Relaxed structures from a DFT study of one Na atom on free-standing monolayer 1T-HfS2 with one S vacancy in the upper face

They can include metastable forms and reference structures, such as a clean host or a free molecule. Learned potentials proposed many of the starting structures, and made any amorphous part.

A slab (Hf16NaS31, net moment 1 μB), relaxed in r2SCAN+rVV10:
48
Lattice="14.5334 0 0 -7.2667 12.5863 0 0 0 17" pbc="T T F"
S -5.402 11.51 6.422
S -0.02 2.128 6.469
S 3.758 2.158 6.506
S 7.277 8.252 6.504
S 5.413 11.54 6.468
S 10.831 2.136 6.579
S -1.845 5.233 6.623
S 1.851 5.237 6.61
S -3.642 8.347 6.599
S 0.007 8.388 6.589
S 3.656 8.366 6.609
S -1.783 11.567 6.601
S 1.812 11.568 6.624
S 7.29 2.119 6.697
S 5.488 5.221 6.682
S 9.076 5.212 6.695
Hf 1.903 1.099 7.669
Hf 7.265 10.389 7.666
Hf 12.653 1.085 7.808
Hf 0.011 4.204 8.009
Hf -1.799 7.334 8.043
Hf 1.825 7.337 8.033
Hf -3.596 10.467 7.954
Hf 0.015 10.477 8.044
Hf 3.631 10.474 8.01
Hf 5.482 1.049 8.082
Hf 9.073 1.038 8.121
Hf 3.653 4.206 8.082
Hf 10.904 4.209 8.119
Hf 5.45 7.319 8.081
Hf 9.099 7.315 8.079
Hf 7.278 4.189 8.188
S 3.489 0.004 9.372
S -1.747 3.031 9.426
S 1.779 2.996 9.377
S 5.563 9.547 9.375
S 9.007 9.562 9.37
S 3.77 12.583 9.426
S -3.607 6.315 9.546
S 0.013 6.263 9.469
S 3.622 6.3 9.532
S 1.85 9.443 9.47
S -1.845 9.455 9.458
S -0.005 12.552 9.548
S 5.424 3.12 9.553
S 9.115 3.129 9.577
S 7.277 6.329 9.552
Na -6.443 12.106 10.578

A slab (Hf16NaS31, net moment 1 μB), relaxed in r2SCAN+rVV10:
48
Lattice="14.5334 0 0 -7.2667 12.5863 0 0 0 17" pbc="T T F"
S 3.777 2.191 6.146
S 10.752 2.18 6.091
S 7.256 8.219 6.147
S 0.001 2.037 6.316
S 7.25 2.134 6.303
S -1.804 5.25 6.268
S 5.455 5.238 6.315
S 9.041 5.237 6.291
S 1.836 5.259 6.302
S -3.634 8.376 6.3
S 0.01 8.38 6.293
S 3.63 8.359 6.311
S -1.806 11.545 6.291
S 1.818 11.528 6.267
S -5.517 11.576 6.314
S 5.499 11.569 6.309
Hf 12.455 1.206 7.399
Hf 2.082 1.207 7.459
Hf 7.265 10.18 7.46
Hf 8.995 1.034 7.689
Hf 0.025 4.228 7.71
Hf 10.869 4.282 7.683
Hf -1.814 7.349 7.725
Hf 3.613 10.447 7.706
Hf -3.623 10.483 7.714
Hf -0.005 10.481 7.72
Hf 5.515 1.044 7.764
Hf 7.237 4.213 7.792
Hf 3.662 4.26 7.79
Hf 1.806 7.346 7.753
Hf 5.409 7.281 7.79
Hf 9.119 7.283 7.76
S 3.562 0.042 9.09
S 10.972 0.042 9.081
S 1.803 3.058 9.11
S 12.714 3.063 9.093
S 5.519 9.501 9.106
S 9.011 9.485 9.096
S 7.285 0.011 9.23
S 5.449 3.142 9.218
S 9.092 3.145 9.192
S -0.013 6.271 9.183
S 7.272 6.302 9.21
S 10.904 6.281 9.229
S -1.837 9.454 9.181
S 1.83 9.465 9.191
S 3.622 6.304 9.273
Na 10.894 2.093 10.909

A slab (Hf16NaS31, net moment 1 μB), relaxed in r2SCAN+rVV10:
48
Lattice="14.5334 0 0 -7.2667 12.5863 0 0 0 17" pbc="T T F"
S -5.43 11.526 6.417
S -0.05 2.145 6.465
S 3.727 2.173 6.501
S 7.249 8.272 6.502
S 5.384 11.557 6.465
S 10.805 2.153 6.576
S -1.875 5.251 6.62
S 1.821 5.254 6.605
S -3.671 8.364 6.596
S -0.023 8.404 6.585
S 3.627 8.382 6.605
S -1.813 11.583 6.596
S 1.782 11.584 6.62
S 7.262 2.136 6.689
S 5.46 5.239 6.678
S 9.048 5.229 6.689
Hf 1.87 1.115 7.664
Hf 7.236 10.41 7.665
Hf 12.625 1.102 7.808
Hf -0.019 4.222 8.004
Hf -1.829 7.352 8.04
Hf 1.795 7.355 8.029
Hf -3.627 10.485 7.95
Hf -0.015 10.494 8.04
Hf 3.6 10.492 8.004
Hf 5.453 1.067 8.074
Hf 9.044 1.055 8.116
Hf 3.623 4.223 8.076
Hf 10.874 4.226 8.116
Hf 5.421 7.337 8.076
Hf 9.069 7.331 8.074
Hf 7.249 4.205 8.181
S 3.459 0.021 9.368
S 11.005 0.013 9.423
S 1.749 3.014 9.37
S 12.757 3.05 9.423
S 5.531 9.564 9.37
S 8.978 9.58 9.369
S 5.394 3.138 9.546
S -3.637 6.332 9.542
S -0.017 6.279 9.466
S 3.593 6.316 9.525
S 7.246 6.346 9.546
S -1.875 9.473 9.453
S 1.82 9.461 9.466
S -0.036 12.57 9.542
S 9.084 3.146 9.571
Na -6.426 12.102 10.583

A slab (Hf16NaS31, net moment 1 μB), relaxed in r2SCAN+rVV10:
48
Lattice="14.5334 0 0 -7.2667 12.5863 0 0 0 17" pbc="T T F"
Na 7.273 10.552 6.077
S 3.777 2.175 7.798
S 10.753 2.176 7.794
S -1.832 5.252 7.92
S 1.831 5.253 7.925
S 7.265 8.296 7.885
S 0 8.388 7.935
S -0.001 2.01 7.961
S 7.265 2.115 7.983
S 5.476 5.254 7.971
S 9.055 5.254 7.978
S -3.657 8.39 7.982
S 3.653 8.389 7.983
S -1.827 11.537 7.972
S 1.825 11.534 7.967
S -5.556 11.534 8.061
S 5.55 11.531 8.061
Hf 2.079 1.236 9.137
Hf 12.449 1.232 9.13
Hf 0 4.214 9.348
Hf 5.518 1.054 9.44
Hf 9.012 1.051 9.44
Hf 3.668 4.272 9.415
Hf 10.865 4.27 9.414
Hf -1.806 7.331 9.375
Hf 1.804 7.331 9.379
Hf 7.26 10.15 9.378
Hf -3.59 10.462 9.441
Hf 0 10.483 9.381
Hf 3.589 10.462 9.443
Hf 7.263 4.2 9.47
Hf 5.388 7.265 9.479
Hf 9.139 7.267 9.479
S 12.721 3.078 10.748
S 3.548 0.052 10.759
S 10.981 0.055 10.758
S 1.805 3.079 10.757
S -0.003 6.265 10.814
S 5.433 3.151 10.868
S 9.097 3.151 10.87
S -3.601 6.294 10.922
S 3.591 6.295 10.923
S 7.265 6.298 10.883
S -1.811 9.434 10.859
S 1.804 9.434 10.855
S -5.457 9.456 10.875
S 5.452 9.458 10.885
S -0.003 12.582 10.907

A slab (Hf16NaS31, net moment 1 μB), relaxed in r2SCAN+rVV10:
48
Lattice="14.5334 0 0 -7.2667 12.5863 0 0 0 17" pbc="T T F"
Na -1.755 3.241 6.111
S 3.775 2.186 7.745
S 10.776 2.185 7.774
S 7.27 8.216 7.758
S -0.029 2.048 7.944
S 7.278 2.122 7.917
S -1.823 5.249 7.93
S 1.811 5.245 7.937
S 5.471 5.233 7.922
S -3.63 8.37 7.907
S -0.001 8.385 7.905
S 3.632 8.384 7.912
S -1.805 11.546 7.898
S 1.816 11.547 7.9
S -5.524 11.582 7.921
S 9.085 5.225 7.952
S 5.512 11.6 7.969
Hf 2.101 1.196 9.077
Hf 7.259 10.172 9.078
Hf 12.425 1.185 9.162
Hf -3.622 10.488 9.313
Hf 0.005 10.491 9.331
Hf 5.53 1.049 9.368
Hf 8.987 1.027 9.397
Hf 0.022 4.228 9.418
Hf 7.266 4.191 9.425
Hf 3.675 4.258 9.384
Hf 5.406 7.277 9.389
Hf 9.123 7.281 9.397
Hf -1.814 7.385 9.372
Hf 1.82 7.357 9.352
Hf 3.618 10.482 9.354
Hf 10.849 4.259 9.457
S 3.563 0.038 10.702
S 1.815 3.038 10.732
S 5.524 9.478 10.723
S 9.012 9.487 10.697
S 10.937 0.026 10.758
S 5.436 3.133 10.813
S 9.074 3.131 10.85
S 12.717 3.069 10.755
S -0.009 6.292 10.82
S 7.264 6.299 10.829
S -1.845 9.471 10.797
S 1.82 9.453 10.79
S -3.629 6.309 10.889
S 3.616 6.291 10.867
S -0.023 12.567 10.867

A slab (Hf16NaS31, net moment 1 μB), relaxed in r2SCAN+rVV10:
48
Lattice="14.5334 0 0 -7.2667 12.5863 0 0 0 17" pbc="T T F"
Na -7.265 12.584 6.112
S 3.771 2.175 7.794
S 10.762 2.177 7.785
S 7.268 8.233 7.794
S -1.825 5.243 7.913
S 1.827 5.244 7.925
S 5.471 5.232 7.944
S -3.643 8.382 7.932
S 0.003 8.388 7.903
S 3.639 8.381 7.927
S -1.815 11.55 7.93
S 1.814 11.545 7.914
S 0 2.028 7.963
S 7.266 2.121 7.959
S 9.062 5.233 7.957
S -5.518 11.576 7.965
S 5.511 11.572 7.963
Hf 12.426 1.218 9.144
Hf 2.1 1.227 9.159
Hf 7.256 10.153 9.16
Hf -1.814 7.339 9.342
Hf 1.814 7.343 9.346
Hf 0.004 10.487 9.341
Hf 9.003 1.045 9.414
Hf 5.528 1.051 9.418
Hf 0 4.249 9.372
Hf 3.671 4.272 9.411
Hf 10.864 4.268 9.412
Hf 5.402 7.27 9.411
Hf 9.121 7.272 9.417
Hf -3.581 10.458 9.372
Hf 3.586 10.461 9.372
Hf 7.266 4.196 9.456
S 3.564 0.025 10.741
S 10.963 0.03 10.741
S 12.723 3.077 10.742
S 9.028 9.488 10.743
S 1.797 3.079 10.759
S -0.005 6.292 10.805
S 7.261 6.307 10.85
S -1.825 9.445 10.818
S 1.815 9.445 10.807
S 5.498 9.491 10.759
S 5.435 3.145 10.85
S 9.091 3.143 10.858
S -3.621 6.306 10.888
S 3.605 6.31 10.888
S -0.005 12.57 10.887

A slab (Hf16NaS31, net moment 1 μB), relaxed in r2SCAN+rVV10:
48
Lattice="14.5334 0 0 -7.2667 12.5863 0 0 0 17" pbc="T T F"
S 3.894 2.207 6.679
S 7.298 8.113 6.694
S -5.504 11.56 6.823
S 0.069 2.144 6.88
S 5.518 5.203 6.916
S -1.802 5.263 6.942
S 1.873 5.26 6.91
S 3.649 8.347 6.921
S -3.608 8.35 6.903
S 0.022 8.383 6.921
S -1.767 11.524 6.902
S 5.444 11.466 6.918
S 7.327 2.081 6.983
S 9.13 5.196 6.989
S 1.813 11.515 6.959
S 11.097 1.983 7.78
Hf 2.097 1.24 7.862
Hf 7.234 10.152 7.886
Hf 0.087 4.152 8.301
Hf -3.625 10.48 8.257
Hf 3.703 10.45 8.338
Hf 5.529 1.015 8.37
Hf 3.71 4.241 8.35
Hf 7.306 4.161 8.438
Hf 1.835 7.341 8.362
Hf 5.447 7.26 8.363
Hf 9.137 7.294 8.388
Hf -1.749 7.353 8.378
Hf 0.034 10.446 8.383
Hf 8.966 0.898 8.491
Hf 10.983 4.373 8.451
Na 13.316 0.727 8.749
S 3.511 0.054 9.604
S 8.983 9.518 9.62
S 1.901 3 9.657
S 5.617 9.434 9.679
S 5.437 3.115 9.815
S 0.055 6.297 9.793
S 3.68 6.26 9.831
S 7.291 6.315 9.821
S 1.835 9.383 9.811
S -1.87 9.466 9.779
S -3.603 6.39 9.915
S -0.093 12.51 9.936
S 8.97 3.195 10.034
S -1.584 3.422 10.124
S 3.48 12.255 10.143
Hf 11.029 2.026 10.321

A slab (Hf16NaS31, net moment 1 μB), relaxed in r2SCAN+rVV10:
48
Lattice="14.5334 0 0 -7.2667 12.5863 0 0 0 17" pbc="T T F"
S 5.418 11.504 6.417
S 0.037 2.121 6.467
S 10.794 2.15 6.501
S 7.271 8.246 6.503
S -5.4 11.536 6.464
S 3.72 2.134 6.575
S -1.832 5.228 6.603
S 1.862 5.226 6.621
S 3.658 8.341 6.596
S -3.641 8.358 6.604
S 0.012 8.38 6.581
S -1.795 11.562 6.619
S 1.802 11.56 6.592
S 7.258 2.114 6.691
S 5.474 5.207 6.686
S 9.061 5.217 6.681
Hf 12.649 1.091 7.664
Hf 7.285 10.383 7.662
Hf 1.904 1.082 7.801
Hf 0.01 4.197 8.01
Hf -1.804 7.33 8.024
Hf 1.821 7.326 8.039
Hf -3.609 10.465 8.002
Hf 0.005 10.468 8.033
Hf 3.616 10.458 7.952
Hf 5.478 1.032 8.117
Hf 9.068 1.045 8.073
Hf 3.651 4.205 8.117
Hf 10.898 4.201 8.077
Hf 5.454 7.308 8.075
Hf 9.1 7.315 8.079
Hf 7.27 4.185 8.181
S 1.766 3.023 9.426
S 12.772 2.989 9.369
S 8.992 9.541 9.368
S 5.544 9.555 9.372
S -3.748 12.576 9.419
S 3.794 12.584 9.366
S 9.129 3.113 9.548
S -3.601 6.293 9.524
S 0.006 6.257 9.465
S 3.624 6.309 9.544
S 7.277 6.321 9.548
S -1.829 9.436 9.466
S 1.862 9.448 9.45
S 0.026 12.543 9.539
S 5.44 3.122 9.572
Na 6.393 12.076 10.583
